Relaxed structures from a DFT study of the reaction H2* → 2 H* on Rh(111) precovered with 3.0 CH2CHCH2 per nm²

They can include metastable forms and reference structures, such as a clean host or a free molecule. Learned potentials proposed many of the starting structures, and made any amorphous part.

A slab (C9H15Rh64), relaxed in rev-vdW-DF2 with the first 32 atoms held:
88
Lattice="10.7803 0 0 -5.3901 9.336 0 0 0 22.5" pbc="T T F"
Rh 0 1.556 6
Rh 2.695 1.556 6
Rh 5.39 1.556 6
Rh 8.085 1.556 6
Rh -1.347 3.89 6
Rh 1.347 3.89 6
Rh 4.043 3.89 6
Rh 6.738 3.89 6
Rh -2.695 6.224 6
Rh 0 6.224 6
Rh 2.695 6.224 6
Rh 5.39 6.224 6
Rh -4.043 8.558 6
Rh -1.348 8.558 6
Rh 1.348 8.558 6
Rh 4.043 8.558 6
Rh 1.347 0.778 8.2
Rh 4.043 0.778 8.2
Rh 6.738 0.778 8.2
Rh 9.433 0.778 8.2
Rh 0 3.112 8.2
Rh 2.695 3.112 8.2
Rh 5.39 3.112 8.2
Rh 8.085 3.112 8.2
Rh -1.347 5.446 8.2
Rh 1.347 5.446 8.2
Rh 4.043 5.446 8.2
Rh 6.738 5.446 8.2
Rh -2.695 7.78 8.2
Rh 0 7.78 8.2
Rh 2.695 7.78 8.2
Rh 5.39 7.78 8.2
Rh 9.423 2.339 10.345
Rh 0.004 0 10.358
Rh 5.381 0.004 10.386
Rh 8.062 0.003 10.373
Rh 1.35 2.345 10.37
Rh 4.039 2.342 10.359
Rh 6.726 2.354 10.376
Rh 0.005 4.679 10.381
Rh 2.687 4.664 10.387
Rh 5.382 4.66 10.398
Rh 8.072 4.679 10.386
Rh -4.036 6.992 10.367
Rh -1.359 7.007 10.399
Rh 1.335 7.012 10.36
Rh 4.044 6.992 10.356
Rh -2.679 9.334 10.393
Rh -0.028 1.543 12.508
Rh 8.09 1.55 12.506
Rh 2.667 1.551 12.503
Rh 5.381 1.591 12.498
Rh -1.339 3.87 12.499
Rh -0.009 6.223 12.504
Rh 5.35 6.249 12.51
Rh 2.686 6.263 12.506
Rh -4.072 8.563 12.523
Rh 4.037 8.565 12.521
Rh 4.003 3.902 12.633
Rh -2.713 6.217 12.62
Rh 1.349 8.577 12.626
Rh 1.31 3.894 12.72
Rh 6.743 3.88 12.723
Rh -1.357 8.588 12.735
C 2.152 3.398 14.713
C 3.517 3.916 14.694
C 6.822 4.824 14.734
C -2.886 5.813 14.688
C -0.394 8.189 14.743
C 1.002 8.609 14.703
C 7.04 3.421 14.8
C 0.989 4.213 14.81
C -1.496 9.088 14.811
H 2.03 2.321 14.9
H 6.578 0.3 15.048
H 4.112 0.809 15.005
H 8.054 3.055 15
H 3.6 4.958 15.04
H 5.82 5.202 14.967
H -1.913 5.428 15.026
H -0.584 7.135 14.973
H 1.115 5.268 15.079
H 1.713 7.893 15.134
H 6.249 2.772 15.182
H 4.252 3.258 15.175
H 0.057 3.757 15.156
H -3.147 6.77 15.155
H -2.449 8.745 15.22
